Relaxed crystal structures

Mo3SiP5 (P31m), relaxed in r2SCAN:
{"group": "P31m", "cell": {"a": 5.695, "c": 5.206}, "sites": [["Mo", "3c", 0.3391, 0, 0], ["Si", "1a", 0, 0, 0.2993], ["P", "1a", 0, 0, 0.7232], ["P", "2b", "1/3", "2/3", 0.2929], ["P", "2b", "1/3", "2/3", 0.709]]}

Mo6SiP8 (P31m), relaxed in r2SCAN:
{"group": "P31m", "cell": {"a": 5.691, "c": 8.327}, "sites": [["Mo", "3c", 0.3396, 0, 0.189], ["Mo", "3c", 0.333, 0, 0.8124], ["P", "1a", 0, 0, 0.005], ["P", "2b", "1/3", "2/3", -0.0012], ["Si", "1a", 0, 0, 0.3717], ["P", "1a", 0, 0, 0.6361], ["P", "2b", "1/3", "2/3", 0.3704], ["P", "2b", "1/3", "2/3", 0.6332]]}
